Relaxed structures from a DFT study of these cases:
- bulk polar (Pca21) Hf0.5Zr0.5O2; ordered alloy, stress-free
- bulk rock-salt TiN; stress-free
- a shorted capacitor of polar (Pca21) Hf0.5Zr0.5O2 (001) between Ti-ended TiN(111) electrodes; 8 cation planes thick, ordered alloy, rock-salt TiN strained to fit the film, abrupt single-domain model

They can include metastable forms, forms that only their symmetry keeps from distorting, and reference structures, such as a clean host or a free molecule. Many lattices were held, and may come from another functional. Learned potentials proposed many of the starting structures, and made any amorphous part.

A periodic stack of film and electrode (24 Hf, 30 N, 97 O, 40 Ti and 24 Zr atoms), relaxed in r2SCAN+rVV10 with its third lattice vector free:
215
Lattice="5.2453 0 0 0.0046 15.1053 0 1.1502 5.9545 30.0468" pbc="T T T"
Hf 5.218 9.872 0.022
Zr 2.591 12.54 0.042
O 0.815 1.455 0.711
O 3.48 5.885 0.683
O 0.846 6.529 0.734
O 3.432 0.789 0.791
O 3.496 10.933 0.782
O 0.855 11.497 0.781
O 4.096 3.45 1.058
O 1.459 3.888 1.071
O 4.122 8.51 1.112
O 1.465 13.912 1.124
O 1.486 8.902 1.222
O 4.139 13.564 1.194
Hf 0.21 2.494 2.42
Zr 2.836 4.864 2.419
Hf 0.241 7.541 2.479
Zr 2.85 9.899 2.507
Hf 0.227 12.57 2.484
Zr 2.843 14.928 2.497
O 4.595 0.846 3.231
O 1.947 1.52 3.184
O 4.593 5.867 3.194
O 1.967 6.536 3.204
O 4.625 10.887 3.24
O 1.993 11.593 3.21
O 3.887 3.498 3.666
O 1.244 3.871 3.672
O 3.913 8.51 3.715
O 3.911 13.552 3.73
O 1.256 13.94 3.714
O 1.269 8.899 3.751
Zr 2.508 2.501 4.975
Hf 5.135 4.844 4.97
Zr 2.515 7.522 5.016
Hf 5.14 9.871 5.02
Zr 2.526 12.564 5.019
Hf 5.14 14.923 4.999
O 0.758 1.503 5.726
O 3.392 5.824 5.706
O 0.755 6.519 5.739
O 3.381 10.847 5.71
O 0.754 11.562 5.729
O 3.374 15.896 5.677
O 4.097 3.475 6.24
O 1.452 3.876 6.239
O 1.452 13.94 6.246
O 4.093 8.498 6.275
O 1.45 8.891 6.276
O 4.097 13.549 6.253
Hf 5.483 2.525 7.52
Zr 2.852 4.851 7.528
Hf 5.476 7.535 7.548
Zr 2.847 9.873 7.547
Hf 5.47 12.579 7.517
Zr 2.844 14.946 7.516
O 1.986 6.554 8.248
O 1.988 11.597 8.204
O 4.628 15.926 8.205
O 1.998 16.66 8.214
O 4.596 5.86 8.284
O 4.607 10.889 8.26
O 3.923 3.49 8.8
O 1.275 3.895 8.801
O 3.916 8.512 8.815
O 1.272 8.908 8.804
O 3.918 13.565 8.761
O 1.276 13.95 8.759
Zr 2.535 12.563 10.024
Hf 5.148 14.923 10.012
Zr 2.509 2.535 10.071
Hf 5.125 4.846 10.089
Zr 2.522 7.507 10.098
Hf 5.132 9.868 10.061
O 0.764 11.567 10.742
O 3.386 15.905 10.694
O 0.76 16.613 10.743
O 0.739 6.545 10.794
O 3.391 10.877 10.783
O 3.414 5.85 10.867
O 1.449 8.914 11.328
O 4.103 13.559 11.268
O 1.461 13.931 11.263
O 4.078 3.484 11.361
O 1.437 3.889 11.354
O 4.084 8.524 11.352
Hf 5.465 12.566 12.514
Zr 2.845 14.943 12.516
Hf 5.481 7.583 12.597
Zr 2.854 9.886 12.627
Hf 5.493 17.589 12.576
Zr 2.85 4.802 12.724
O 1.945 6.566 13.222
O 2.027 16.653 13.239
O 4.633 10.9 13.317
O 1.935 11.564 13.309
O 4.627 15.876 13.252
O 4.532 6.001 13.592
O 1.321 8.893 13.85
O 3.89 13.545 13.772
O 1.265 13.925 13.768
O 4.015 3.358 13.879
O 1.219 3.873 13.877
O 3.97 8.543 13.893
Zr 2.687 7.282 15.01
Hf 5.118 14.84 15.046
Hf 5.159 9.849 15.131
Zr 2.526 12.61 15.061
Zr 2.472 17.671 15.119
Hf 4.967 4.757 15.196
O 3.433 10.907 15.678
O 0.903 16.441 15.734
O 3.603 16.068 15.968
O 1.142 6.203 16.077
O 0.91 11.32 16.242
O 1.445 13.956 16.246
O 1.395 8.652 16.286
O 4.085 13.446 16.254
O 3.852 3.472 16.538
O 1.135 3.64 16.462
O 3.933 6.187 16.48
O 4.07 8.72 16.525
Zr 2.473 4.944 17.299
Zr 2.453 10.13 17.316
Hf 5.138 17.135 17.361
Hf 5.364 7.446 17.503
Zr 2.971 14.721 17.637
Hf 5.611 12.91 17.671
O 1.081 5.887 18.763
O 3.63 16.508 18.775
O 3.794 7.333 18.93
O 1.071 8.789 18.872
O 0.939 17.944 18.939
O 3.565 4.374 18.993
O 3.668 10.248 18.961
Ti 4.582 14.81 20.034
Ti 1.901 13.355 20.11
Ti 1.926 16.402 20.1
Ti 1.85 4.264 20.197
Ti 4.508 5.831 20.188
Ti 2.009 7.347 20.159
Ti 4.506 8.863 20.195
Ti 1.915 10.323 20.196
Ti 4.495 11.828 20.17
Ti 4.463 17.939 20.19
N 2.802 14.865 21.241
N 5.407 16.38 21.209
N 5.376 4.307 21.3
N 2.771 5.814 21.288
N 5.436 7.336 21.271
N 2.795 8.843 21.324
N 5.398 10.359 21.287
N 2.766 11.846 21.262
N 5.414 13.348 21.286
N 2.742 17.891 21.282
Ti 3.659 13.359 22.441
Ti 1.006 14.867 22.423
Ti 3.651 16.365 22.41
Ti 3.647 19.415 22.445
Ti 1.036 5.815 22.476
Ti 3.646 7.34 22.493
Ti 1.053 8.836 22.475
Ti 3.665 10.343 22.502
Ti 1.044 11.868 22.466
Ti 1.033 17.889 22.452
N 4.518 5.828 23.698
N 1.905 7.339 23.716
N 4.54 8.846 23.727
N 1.914 10.355 23.726
N 4.529 11.861 23.72
N 1.904 13.365 23.704
N 4.535 14.858 23.675
N 1.906 16.363 23.669
N 4.526 17.882 23.671
N 1.898 19.408 23.704
Ti 2.775 5.817 24.934
Ti 5.411 7.332 24.948
Ti 2.798 14.869 24.904
Ti 5.394 16.37 24.918
Ti 2.781 17.899 24.903
Ti 5.37 19.419 24.913
Ti 2.781 8.843 24.979
Ti 5.4 10.354 24.98
Ti 2.785 11.862 24.977
Ti 5.408 13.356 24.967
N 6.239 5.827 26.137
N 3.638 7.334 26.14
N 3.652 13.366 26.147
N 1.028 14.864 26.139
N 3.678 16.388 26.07
N 1.056 17.887 26.068
N 3.634 19.402 26.097
N 1.058 8.856 26.162
N 3.682 10.339 26.198
N 1.018 11.868 26.167
Ti 1.963 16.373 27.17
Ti 4.558 17.881 27.151
Ti 1.893 19.421 27.193
Ti 4.426 5.813 27.256
Ti 1.852 7.339 27.277
Ti 4.582 8.792 27.265
Ti 1.938 10.386 27.254
Ti 4.538 11.86 27.3
Ti 1.927 13.374 27.301
Ti 4.475 14.897 27.273
O 5.475 16.457 28.349
O 2.85 17.915 28.349
O 2.602 5.735 28.533
O 5.402 7.196 28.504
O 2.599 14.967 28.628
O 5.264 19.443 28.583
Zr 3.696 8.391 30.002
Hf 6.325 10.873 30.019
Zr 3.674 13.451 29.994
Hf 6.249 20.936 29.963

A periodic stack of film and electrode (24 Hf, 30 N, 97 O, 40 Ti and 24 Zr atoms), relaxed in r2SCAN+rVV10 with its third lattice vector free:
215
Lattice="5.2453 0 0 0.0046 15.1053 0 0.9569 3.578 29.9463" pbc="T T T"
Hf 5.231 5.001 0.022
Zr 2.584 7.647 0.03
O 3.462 0.983 0.69
O 0.827 1.616 0.705
O 0.8 11.647 0.717
O 3.504 6.062 0.792
O 0.87 6.572 0.826
O 3.425 10.994 0.821
O 4.079 13.638 1.045
O 4.134 3.648 1.102
O 1.456 9.002 1.124
O 1.442 14.081 1.053
O 1.502 3.976 1.196
O 4.135 8.665 1.206
Hf 0.219 2.632 2.446
Hf 0.19 12.684 2.412
Zr 2.821 15.064 2.397
Zr 2.837 4.998 2.487
Hf 0.214 7.67 2.495
Zr 2.827 10.014 2.503
O 4.574 0.966 3.188
O 1.944 1.624 3.186
O 1.973 6.679 3.241
O 1.921 11.699 3.199
O 4.603 5.998 3.256
O 4.569 11.054 3.266
O 3.889 3.612 3.693
O 1.244 3.989 3.725
O 3.895 8.649 3.749
O 1.239 9.031 3.732
O 3.868 13.699 3.653
O 1.226 14.058 3.659
Hf 5.124 15.039 4.95
Zr 2.503 2.609 4.986
Hf 5.134 4.965 5.005
Zr 2.514 7.654 5.029
Hf 5.124 10.014 5.013
Zr 2.504 12.691 4.963
O 3.375 0.912 5.689
O 0.74 1.605 5.718
O 3.381 5.953 5.725
O 3.371 10.996 5.719
O 0.755 6.64 5.767
O 0.761 11.68 5.75
O 4.085 3.593 6.243
O 4.096 13.668 6.228
O 1.448 14.058 6.222
O 1.445 3.976 6.252
O 4.09 8.643 6.282
O 1.446 9.025 6.275
Hf 5.456 2.621 7.515
Zr 2.826 4.97 7.526
Hf 5.467 7.675 7.537
Zr 2.836 10.033 7.538
Hf 5.468 12.711 7.514
Zr 2.836 15.041 7.504
O 1.971 1.643 8.212
O 1.972 11.728 8.245
O 4.588 5.998 8.265
O 1.963 6.676 8.268
O 4.604 11.025 8.264
O 4.585 16.049 8.254
O 3.895 3.614 8.767
O 1.25 3.994 8.774
O 3.905 8.659 8.809
O 1.263 9.037 8.812
O 3.902 13.681 8.786
O 1.258 14.078 8.78
Zr 2.513 2.593 10.047
Hf 5.139 4.981 10.027
Zr 2.52 7.671 10.067
Hf 5.132 10.01 10.059
Zr 2.505 12.718 10.068
Hf 5.107 15.035 10.057
O 0.714 1.634 10.733
O 3.401 5.988 10.779
O 0.776 6.641 10.842
O 3.391 11.005 10.788
O 0.762 11.685 10.777
O 3.391 16.042 10.817
O 4.082 3.632 11.261
O 1.442 3.997 11.297
O 4.065 13.682 11.35
O 1.422 14.069 11.319
O 4.112 8.645 11.353
O 1.466 9.029 11.352
Hf 5.443 2.659 12.526
Zr 2.84 4.984 12.557
Hf 5.514 7.686 12.606
Zr 2.882 10.021 12.607
Hf 5.467 12.691 12.567
Zr 2.809 15.013 12.69
O 1.909 1.674 13.149
O 1.982 11.711 13.323
O 4.599 6.024 13.373
O 1.969 6.652 13.407
O 4.637 10.978 13.358
O 4.5 16.183 13.496
O 3.942 3.637 13.743
O 1.315 3.972 13.831
O 1.177 14.074 13.819
O 3.994 8.612 13.903
O 1.368 9.053 13.908
O 3.972 13.555 13.869
Zr 2.571 2.433 14.97
Hf 5.183 4.934 15.052
Hf 5.139 9.967 15.139
Zr 2.434 12.824 15.101
Zr 2.537 7.681 15.188
Hf 4.825 15.029 15.167
O 3.831 11.337 16.027
O 0.983 16.421 15.968
O 3.894 3.805 16.141
O 1.249 6.239 16.088
O 3.887 6.319 16.119
O 1.184 11.353 16.072
O 0.979 13.825 16.302
O 1.29 3.71 16.351
O 1.224 8.818 16.44
O 3.895 8.828 16.419
O 3.747 16.447 16.461
O 3.709 13.801 16.578
Zr 2.232 15.215 17.239
Hf 5.118 2.699 17.434
Zr 2.581 5.037 17.449
Hf 5.219 7.404 17.388
Hf 5.119 12.392 17.417
Zr 2.579 10.145 17.532
O 3.404 3.071 18.672
O 0.803 10.812 18.665
O 3.448 12.056 18.683
O 0.879 16.484 18.689
O 0.784 13.655 18.827
O 3.356 15.162 18.943
Ti 4.266 4.592 19.94
Ti 1.71 3.091 19.998
Ti 1.62 6.139 19.983
Ti 1.569 9.169 20.041
Ti 4.284 10.598 19.997
Ti 4.217 7.595 20.057
Ti 1.677 12.146 20.063
Ti 4.255 13.666 20.099
Ti 1.593 15.148 20.139
Ti 4.219 16.686 20.081
N 5.15 3.087 21.13
N 2.512 4.6 21.139
N 5.119 6.103 21.105
N 2.468 7.632 21.099
N 5.1 9.114 21.146
N 2.518 10.626 21.163
N 5.145 12.147 21.156
N 2.5 13.66 21.21
N 5.102 15.181 21.211
N 2.502 16.689 21.185
Ti 3.388 3.107 22.349
Ti 0.729 4.599 22.309
Ti 3.365 6.096 22.323
Ti 0.761 7.604 22.317
Ti 3.372 9.121 22.313
Ti 0.739 10.637 22.345
Ti 3.378 12.149 22.35
Ti 0.766 13.662 22.389
Ti 3.394 15.178 22.377
Ti 0.773 16.696 22.367
N 1.637 3.103 23.584
N 4.255 4.602 23.578
N 1.624 6.097 23.572
N 4.242 7.598 23.571
N 1.628 9.112 23.56
N 4.255 10.632 23.566
N 1.629 12.146 23.588
N 4.246 13.669 23.601
N 1.629 15.191 23.609
N 4.257 16.704 23.6
Ti 2.508 4.607 24.829
Ti 5.15 6.087 24.811
Ti 2.501 7.613 24.809
Ti 5.11 9.12 24.795
Ti 2.517 10.636 24.798
Ti 5.108 12.16 24.81
Ti 2.497 13.663 24.837
Ti 5.133 15.183 24.843
Ti 5.111 3.103 24.858
Ti 2.5 16.69 24.86
N 3.404 9.139 25.948
N 5.996 4.599 26.024
N 3.363 6.107 26.034
N 5.994 7.598 25.998
N 6.029 10.623 25.961
N 3.36 12.146 25.992
N 5.974 13.674 26.035
N 3.363 15.184 26.044
N 6.025 16.704 26.043
N 3.403 18.194 26.074
Ti 1.688 9.111 27.046
Ti 4.283 10.632 27.05
Ti 4.236 7.646 27.093
Ti 1.616 12.146 27.097
Ti 4.177 13.654 27.144
Ti 4.308 16.66 27.148
Ti 1.666 18.217 27.117
Ti 4.277 4.63 27.177
Ti 1.534 6.088 27.21
Ti 1.58 15.194 27.167
O 5.213 9.138 28.261
O 2.578 10.64 28.27
O 5.028 6.228 28.408
O 2.353 13.597 28.423
O 5.128 15.045 28.417
O 2.364 7.673 28.504
O 5.006 12.17 28.495
Zr 3.454 6.16 29.837
Hf 6.023 13.666 29.857
Zr 3.494 16.195 29.876
Hf 6.127 18.666 29.912
